Relaxed structures: P63/mmc LiO(10-10) on I4/mmm Ba3In2O6(001)

3 cells of LiO(10-10) on 4 of Ba3In2O6(001), with [1-21-3] along [010]; the film is strained by +4.3% and −4.1% in the plane and −0.1% along its normal. The learned potential PET-MAD placed the film on the substrate, for up to three pairs of terminations. DFT then relaxed up to 6 Å on each side of the interface, with the rest of the substrate held and the rest of the film rigid, and the same atoms of each slab alone.

The interface (36 Ba, 24 In, 72 Li and 144 O atoms), relaxed in r2SCAN+rVV10:
276
Lattice="-8.3855 0 0 -4.1927 -8.3855 0 0 0 61.44" pbc="T T F"
O -10.486 -6.284 6.553
O -6.293 -6.284 6.553
O -6.293 -2.091 6.553
O -2.101 -2.091 6.553
Ba -8.384 -4.196 6.874
Ba -4.191 -4.196 6.874
Ba -8.384 -0.003 6.874
Ba -4.191 -0.003 6.874
In -10.482 -6.288 8.612
In -6.289 -6.288 8.612
In -6.289 -2.095 8.612
In -2.096 -2.095 8.612
O -8.386 -6.29 9.01
O -4.194 -6.29 9.01
O -6.29 -4.192 9.013
O -2.097 -4.192 9.013
O -8.386 -2.097 9.01
O -4.194 -2.097 9.01
O -6.29 0.001 9.013
O -2.097 0.001 9.013
Ba -8.387 -4.194 10.821
Ba -4.194 -4.194 10.821
Ba -4.194 -0.001 10.821
Ba -0.001 -0.001 10.821
O -8.386 -6.289 12.634
O -4.193 -6.289 12.634
O -6.289 -4.193 12.634
O -2.096 -4.193 12.634
O -8.386 -2.096 12.634
O -4.193 -2.096 12.634
O -6.289 0 12.634
O -2.096 0 12.634
In -10.482 -6.289 13.028
In -6.289 -6.289 13.028
In -6.289 -2.096 13.028
In -2.096 -2.096 13.028
Ba -8.386 -4.193 14.773
Ba -4.193 -4.193 14.773
Ba -4.193 0 14.773
Ba 0 0 14.773
O -10.482 -6.289 15.111
O -6.289 -6.289 15.111
O -6.289 -2.096 15.111
O -2.096 -2.096 15.111
O -8.385 -4.193 17.319
O -4.193 -4.193 17.319
O -4.193 0 17.319
O 0 0 17.319
Ba -10.482 -6.289 17.656
Ba -6.289 -6.289 17.656
Ba -6.289 -2.096 17.656
Ba -2.096 -2.096 17.656
In -8.386 -4.193 19.401
In -4.193 -4.193 19.401
In -4.193 0 19.401
In 0 0 19.401
O -8.386 -6.289 19.795
O -4.193 -6.289 19.795
O -6.289 -4.193 19.795
O -2.096 -4.193 19.795
O -8.386 -2.096 19.795
O -4.193 -2.096 19.795
O -6.289 0 19.795
O -2.096 0 19.795
Ba -10.482 -6.289 21.601
Ba -6.289 -6.289 21.601
Ba -6.289 -2.096 21.601
Ba -2.096 -2.096 21.601
O -8.386 -6.289 23.407
O -4.193 -6.289 23.407
O -6.289 -4.193 23.407
O -2.096 -4.193 23.407
O -8.386 -2.096 23.407
O -4.193 -2.096 23.407
O -6.289 0 23.407
O -2.096 0 23.407
In -8.385 -4.193 23.801
In -4.193 -4.193 23.801
In -4.193 0 23.801
In 0 0 23.801
Ba -10.482 -6.289 25.545
Ba -6.289 -6.289 25.545
Ba -6.289 -2.096 25.545
Ba -2.096 -2.096 25.545
O -8.386 -4.193 25.883
O -4.193 -4.193 25.883
O -4.193 0 25.883
O 0 0 25.883
O -10.482 -6.289 28.091
O -6.289 -6.289 28.091
O -6.289 -2.096 28.091
O -2.096 -2.096 28.091
Ba -8.386 -4.193 28.429
Ba -4.193 -4.193 28.429
Ba -4.193 0 28.429
Ba 0 0 28.429
In -10.482 -6.289 30.173
In -6.289 -6.289 30.173
In -6.289 -2.096 30.173
In -2.096 -2.096 30.173
O -8.386 -6.289 30.567
O -4.193 -6.289 30.567
O -6.289 -4.193 30.567
O -2.096 -4.193 30.567
O -8.386 -2.096 30.567
O -4.193 -2.096 30.567
O -6.289 0 30.567
O -2.096 0 30.567
Ba -8.374 -8.378 32.36
Ba -4.206 -8.378 32.401
Ba -8.37 -4.214 32.369
Ba -4.211 -4.186 32.364
O -10.441 -8.377 34.07
O -10.486 -4.209 34.117
O -8.379 -2.134 34.126
O -8.368 -6.284 34.221
O -4.231 -6.23 34.165
O -4.193 -2.11 34.192
O -2.147 -0.001 34.234
O -6.293 -4.19 34.33
In -10.533 -6.317 34.511
In -2.065 -2.086 34.517
In -6.322 -2.057 34.582
In -6.262 -6.322 34.681
Ba -8.441 -4.311 36.234
Ba -4.186 -4.032 36.234
Ba -8.452 -8.382 36.268
O -10.373 -6.274 36.544
O -2.111 -2.297 36.553
O -6.153 -1.913 36.637
O -6.472 -6.252 36.77
Ba -8.311 -0.23 36.921
Li -10.929 -5.884 38.194
Li -1.703 -2.726 38.248
Li -5.988 -6.249 38.479
O -4.185 -6.763 39.036
O -8.481 -1.868 39.04
O -11.237 -7.478 39.122
O -9.801 -4.6 39.057
O -2.842 -4.041 39.056
O -1.438 -1.179 39.206
Li -6.797 -0.976 39.865
Li -9.445 -6.49 40.032
Li -4.345 -4.954 40.043
Li -8.127 -3.65 39.972
Li -3.189 -2.213 40.081
Li -5.938 -7.978 40.178
O -6.309 -6.04 40.442
O -7.707 -5.477 40.662
O -9.083 -8.242 40.786
Li -11.89 -7.177 40.845
Li -10.456 -4.353 40.84
O -4.899 -3.237 40.775
O -6.31 -2.68 40.786
O -3.496 -0.447 40.817
Li -9.078 -1.581 40.885
Li -6.305 -4.404 41.581
Li -7.711 -7.127 41.655
O -10.476 -6.07 41.728
O -3.481 -5.446 41.736
O -9.09 -3.288 41.737
O -2.098 -2.665 41.749
Li -4.952 -1.545 41.658
O -7.698 -0.496 41.727
O -4.884 -8.233 41.783
Li -10.125 -7.875 42.578
Li -8.736 -5.054 42.631
Li -3.869 -3.644 42.593
Li -7.309 -2.297 42.587
Li -2.487 -0.867 42.617
Li -5.173 -6.463 42.657
O -6.974 -7.444 43.474
O -8.375 -6.844 43.496
Li -11.166 -5.758 43.509
O -5.593 -4.681 43.458
O -6.987 -4.072 43.478
Li -9.785 -2.96 43.514
O -4.194 -1.875 43.511
O -5.587 -1.26 43.508
Li -8.37 -0.189 43.52
O -11.189 -7.5 44.38
O -4.174 -6.819 44.377
Li -6.983 -5.762 44.405
O -9.792 -4.705 44.38
O -2.776 -4.024 44.377
Li -5.585 -2.967 44.405
O -8.394 -1.91 44.38
O -1.379 -1.229 44.377
Li -4.188 -0.172 44.405
Li -5.935 -7.859 45.292
Li -9.432 -6.464 45.289
Li -4.538 -5.064 45.292
Li -8.034 -3.669 45.289
Li -3.14 -2.269 45.292
Li -6.637 -0.874 45.289
O -9.065 -8.217 46.202
Li -11.874 -7.16 46.176
O -6.299 -6.103 46.204
O -7.667 -5.422 46.202
Li -10.477 -4.364 46.176
O -4.901 -3.308 46.204
O -6.27 -2.627 46.202
Li -9.079 -1.569 46.176
O -3.504 -0.513 46.204
O -4.872 -8.217 47.061
Li -7.682 -7.159 47.088
O -10.491 -6.103 47.063
O -3.475 -5.421 47.061
Li -6.284 -4.364 47.088
O -9.093 -3.308 47.063
O -2.077 -2.626 47.061
Li -4.887 -1.569 47.088
O -7.695 -0.513 47.063
Li -10.131 -7.861 47.972
Li -5.237 -6.462 47.975
Li -8.733 -5.066 47.972
Li -3.839 -3.666 47.975
Li -7.335 -2.271 47.972
Li -2.441 -0.871 47.975
O -6.998 -7.501 48.888
O -8.366 -6.82 48.885
Li -11.176 -5.762 48.859
O -5.6 -4.705 48.888
O -6.969 -4.025 48.885
Li -9.778 -2.967 48.859
O -4.202 -1.91 48.888
O -5.571 -1.23 48.885
Li -8.38 -0.172 48.859
O -11.189 -7.5 49.747
O -4.174 -6.819 49.744
O -9.792 -4.705 49.747
O -2.776 -4.024 49.744
O -8.394 -1.91 49.747
O -1.379 -1.229 49.744
Li -6.983 -5.762 49.771
Li -5.585 -2.967 49.771
Li -4.188 -0.172 49.771
Li -9.463 -6.468 50.65
Li -8.066 -3.673 50.65
Li -6.668 -0.878 50.65
Li -5.91 -7.855 50.65
Li -4.512 -5.06 50.65
Li -3.115 -2.265 50.65
O -9.07 -8.245 51.547
O -6.288 -6.079 51.549
O -7.673 -5.449 51.547
O -4.891 -3.284 51.549
O -6.275 -2.654 51.547
O -3.493 -0.488 51.549
Li -11.876 -7.158 51.559
Li -10.478 -4.363 51.559
Li -9.081 -1.568 51.559
Li -7.683 -7.161 52.416
Li -6.285 -4.366 52.416
Li -4.888 -1.571 52.416
O -4.886 -8.262 52.453
O -10.471 -6.058 52.456
O -3.488 -5.467 52.453
O -9.073 -3.263 52.456
O -2.09 -2.671 52.453
O -7.676 -0.468 52.456
Li -10.17 -7.844 53.216
Li -5.205 -6.486 53.223
Li -8.772 -5.049 53.216
Li -3.807 -3.691 53.223
Li -7.375 -2.254 53.216
Li -2.409 -0.895 53.223
O -6.979 -7.486 54.204
O -8.373 -6.829 54.207
O -5.581 -4.691 54.204
O -6.976 -4.034 54.207
O -4.184 -1.896 54.204
O -5.578 -1.239 54.207
Li -6.978 -5.759 54.913
Li -5.581 -2.963 54.913
Li -4.183 -0.168 54.913

The strained slab of P63/mmc LiO(10-10) alone (72 Li and 72 O atoms), relaxed in r2SCAN+rVV10:
144
Lattice="-8.3855 0 0 -4.1927 -8.3855 0 0 0 30.24" pbc="T T F"
Li -11.18 -5.764 6.811
Li -9.782 -2.968 6.812
Li -8.384 -0.173 6.811
O -11.18 -7.49 7.521
O -4.191 -6.832 7.521
O -9.783 -4.694 7.52
O -2.794 -4.037 7.52
O -8.385 -1.899 7.52
O -1.396 -1.242 7.52
Li -5.984 -7.834 8.529
Li -9.384 -6.484 8.53
Li -4.587 -5.039 8.529
Li -7.985 -3.688 8.53
Li -3.191 -2.245 8.53
Li -6.589 -0.893 8.53
O -9.083 -8.265 9.284
Li -11.878 -7.159 9.316
O -6.286 -6.053 9.284
O -7.686 -5.47 9.283
Li -10.48 -4.364 9.315
O -4.888 -3.258 9.283
O -6.288 -2.675 9.283
Li -9.084 -1.569 9.315
O -3.491 -0.463 9.283
O -4.885 -8.24 10.199
Li -7.685 -7.159 10.19
O -10.485 -6.078 10.2
O -3.486 -5.445 10.199
Li -6.287 -4.364 10.191
O -9.088 -3.283 10.2
O -2.089 -2.65 10.199
Li -4.891 -1.569 10.191
O -7.691 -0.488 10.2
Li -10.115 -7.861 11.098
Li -5.256 -6.457 11.097
Li -8.721 -5.068 11.097
Li -3.857 -3.661 11.097
Li -7.324 -2.273 11.097
Li -2.46 -0.866 11.096
O -6.989 -7.469 11.998
O -8.381 -6.849 11.998
Li -11.181 -5.761 11.988
O -5.591 -4.674 11.998
O -6.984 -4.054 11.998
Li -9.783 -2.966 11.988
O -4.194 -1.879 11.998
O -5.586 -1.258 11.998
Li -8.384 -0.171 11.988
O -11.193 -7.5 12.864
O -4.177 -6.818 12.861
Li -6.987 -5.761 12.889
O -9.796 -4.704 12.864
O -2.78 -4.023 12.861
Li -5.589 -2.966 12.889
O -8.398 -1.909 12.864
O -1.382 -1.228 12.861
Li -4.192 -0.171 12.889
Li -5.939 -7.858 13.776
Li -9.436 -6.463 13.773
Li -4.541 -5.063 13.776
Li -8.038 -3.668 13.773
Li -3.144 -2.268 13.776
Li -6.64 -0.873 13.773
O -9.069 -8.216 14.686
Li -11.878 -7.159 14.66
O -6.303 -6.102 14.688
O -7.671 -5.421 14.686
Li -10.481 -4.364 14.66
O -4.905 -3.307 14.688
O -6.273 -2.626 14.686
Li -9.083 -1.568 14.66
O -3.507 -0.512 14.688
O -4.876 -8.216 15.545
O -10.494 -6.102 15.547
O -3.479 -5.42 15.545
O -9.097 -3.307 15.547
O -2.081 -2.625 15.545
O -7.699 -0.512 15.547
Li -7.686 -7.158 15.572
Li -6.288 -4.363 15.572
Li -4.89 -1.568 15.572
Li -10.134 -7.86 16.456
Li -5.24 -6.46 16.459
Li -8.737 -5.065 16.456
Li -3.843 -3.665 16.459
Li -7.339 -2.27 16.456
Li -2.445 -0.87 16.459
Li -11.179 -5.761 17.343
Li -9.782 -2.966 17.343
Li -8.384 -0.171 17.343
O -7.001 -7.5 17.372
O -8.37 -6.819 17.369
O -5.604 -4.705 17.372
O -6.972 -4.024 17.369
O -4.206 -1.909 17.372
O -5.575 -1.229 17.369
O -11.193 -7.5 18.231
O -4.177 -6.818 18.228
O -9.796 -4.704 18.231
O -2.78 -4.023 18.228
O -8.398 -1.909 18.231
O -1.382 -1.228 18.228
Li -6.987 -5.761 18.255
Li -5.589 -2.966 18.255
Li -4.192 -0.171 18.255
Li -5.913 -7.854 19.134
Li -9.467 -6.467 19.134
Li -4.516 -5.059 19.134
Li -8.069 -3.672 19.134
Li -3.118 -2.264 19.134
Li -6.672 -0.877 19.134
O -9.074 -8.244 20.031
Li -11.88 -7.157 20.043
O -6.292 -6.078 20.033
O -7.677 -5.448 20.031
Li -10.482 -4.362 20.043
O -4.894 -3.283 20.033
O -6.279 -2.653 20.031
Li -9.085 -1.567 20.043
O -3.497 -0.487 20.033
O -4.889 -8.261 20.938
Li -7.686 -7.16 20.9
O -10.475 -6.057 20.94
O -3.492 -5.466 20.938
Li -6.289 -4.365 20.9
O -9.077 -3.262 20.94
O -2.094 -2.67 20.938
Li -4.891 -1.57 20.9
O -7.679 -0.467 20.94
Li -10.174 -7.843 21.7
Li -5.208 -6.485 21.707
Li -8.776 -5.048 21.7
Li -3.811 -3.69 21.707
Li -7.378 -2.253 21.7
Li -2.413 -0.894 21.707
O -6.982 -7.485 22.688
O -8.377 -6.828 22.691
O -5.585 -4.69 22.688
O -6.979 -4.033 22.691
O -4.187 -1.895 22.688
O -5.582 -1.238 22.691
Li -6.982 -5.758 23.397
Li -5.584 -2.962 23.397
Li -4.187 -0.167 23.397
